Relaxed structures from a DFT study of the reaction SiH2Cl2* → SiHCl2* + H* on Si-terminated CoSi2(111) precovered with 6.3 CH2CHCH2 per nm²

They can include metastable forms and reference structures, such as a clean host or a free molecule. Learned potentials proposed many of the starting structures, and made any amorphous part.

A slab (C21Co36H35Si72), relaxed in rev-vdW-DF2 with the first 54 atoms held:
164
Lattice="11.3475 0 0 -5.6737 9.8272 0 0 0 30" pbc="T T F"
Si 0 2.184 6
Si 3.783 2.184 6
Si 7.565 2.184 6
Si -1.891 5.46 6
Si 1.891 5.46 6
Si 5.674 5.46 6
Si -3.782 8.735 6
Si 0 8.735 6
Si 3.783 8.735 6
Co 1.891 1.092 6.772
Co 5.674 1.092 6.772
Co 9.456 1.092 6.772
Co 0 4.368 6.772
Co 3.783 4.368 6.772
Co 7.565 4.368 6.772
Co -1.891 7.643 6.772
Co 1.891 7.643 6.772
Co 5.674 7.643 6.772
Si 0 0 7.544
Si 3.783 0 7.544
Si 7.565 0 7.544
Si -1.891 3.276 7.544
Si 1.891 3.276 7.544
Si 5.674 3.276 7.544
Si -3.783 6.552 7.544
Si 0 6.552 7.544
Si 3.783 6.552 7.544
Si 1.891 1.092 9.088
Si 5.674 1.092 9.088
Si 9.456 1.092 9.088
Si 0 4.368 9.088
Si 3.783 4.368 9.088
Si 7.565 4.368 9.088
Si -1.891 7.643 9.088
Si 1.891 7.643 9.088
Si 5.674 7.643 9.088
Co 0 0 9.861
Co 3.783 0 9.861
Co 7.565 0 9.861
Co -1.891 3.276 9.861
Co 1.891 3.276 9.861
Co 5.674 3.276 9.861
Co -3.783 6.552 9.861
Co 0 6.552 9.861
Co 3.783 6.552 9.861
Si 0 2.184 10.633
Si 3.783 2.184 10.633
Si 7.565 2.184 10.633
Si -1.891 5.46 10.633
Si 1.891 5.46 10.633
Si 5.674 5.46 10.633
Si -3.782 8.735 10.633
Si 0 8.735 10.633
Si 3.783 8.735 10.633
Si 5.657 3.256 12.132
Si 3.799 6.538 12.134
Si 1.898 9.809 12.123
Si 1.85 3.243 12.153
Si -1.883 3.302 12.168
Si -3.745 6.537 12.166
Si -0.049 6.502 12.169
Si -5.649 9.804 12.171
Si -1.941 9.775 12.153
Co 1.878 5.43 12.903
Co -0.035 8.701 12.878
Co 3.716 2.133 12.982
Co 7.525 2.149 12.992
Co 5.663 5.425 13.01
Co 3.758 8.705 13.007
Co -0.035 2.194 13.076
Co -1.892 5.478 13.199
Co -3.742 8.663 13.177
Si 5.634 1.044 13.46
Si 9.432 1.067 13.522
Si 3.757 4.347 13.508
Si 1.851 7.617 13.473
Si 1.85 1.057 13.599
Si 7.554 4.332 13.556
Si 5.654 7.619 13.558
Si 0.055 4.409 13.717
Si -1.776 7.685 13.84
Si 4.434 2.534 15.189
Si 2.465 5.748 15.212
Si 0.363 8.977 15.161
Si 8.165 2.46 15.273
Si 6.279 5.766 15.304
Si 4.355 9.047 15.32
Si 0.638 2.558 15.356
Si -1.324 5.773 15.49
Si -3.17 9.034 15.49
Co 6.301 1.357 15.553
Co 10.11 1.424 15.609
Co 4.395 4.709 15.639
Co 2.397 8.008 15.59
Co 2.557 1.441 15.675
Co 8.164 4.634 15.689
Co 6.26 7.956 15.674
Co 0.618 4.744 16.067
Co -1.354 7.933 16.393
Si 0.665 6.938 16.512
Si 8.138 0.321 16.62
Si 4.449 0.499 16.619
Si 2.61 3.585 16.627
Si 6.268 3.554 16.613
Si 4.321 6.878 16.612
Si 0.603 0.364 16.673
Si -1.356 3.517 16.664
Si -3.346 6.758 16.785
C 0.651 4.316 18.15
C -0.329 7.608 18.254
C -1.463 8.524 18.345
H 6.749 2.11 18.43
C -0.563 3.432 18.403
C 2.02 3.712 18.435
H 6.574 5.771 18.412
H 2.816 6.283 18.356
H 9.574 0.034 18.506
C 4.435 0.167 18.489
C 8.604 0.558 18.507
H -0.255 2.388 18.514
C 6.368 3.141 18.498
C 3.676 6.975 18.451
H 3.248 7.978 18.53
H 8.845 1.63 18.6
C 7.432 6.441 18.601
H 0.613 8.085 18.567
H 5.753 8.837 18.59
H -3.908 9.334 18.609
C -4.936 9.724 18.576
H 0.544 5.272 18.666
H 4.239 2.726 18.846
H -0.522 6.668 18.781
H 1.965 2.735 18.937
H -2.328 8.122 18.872
H 5.374 0.426 18.999
H 3.601 0.678 18.982
H 7.159 3.729 18.985
H 2.659 4.373 19.038
H 7.009 7.349 19.047
H -2.503 4.874 19.179
C 5.139 3.108 19.331
H -1.129 3.702 19.306
C -2.973 5.79 19.543
C 7.822 0.118 19.699
H 4.854 5.625 19.723
C 4.447 6.636 19.674
C 0.476 0.678 19.817
H 1.874 8.887 19.758
H -0.558 0.987 20
C 5.068 3.456 20.621
H 2.424 0.637 20.69
C 7.509 0.895 20.744
C 4.629 7.447 20.724
C 1.378 0.943 20.772
H 7.775 1.954 20.772
C -2.666 6.231 20.77
H 4.228 8.463 20.758
H 4.132 3.38 21.179
H 5.936 3.852 21.157
H -3.111 7.144 21.177
H -1.958 5.696 21.407
H 6.967 0.499 21.604
H 5.195 7.115 21.596
H 1.094 1.476 21.681
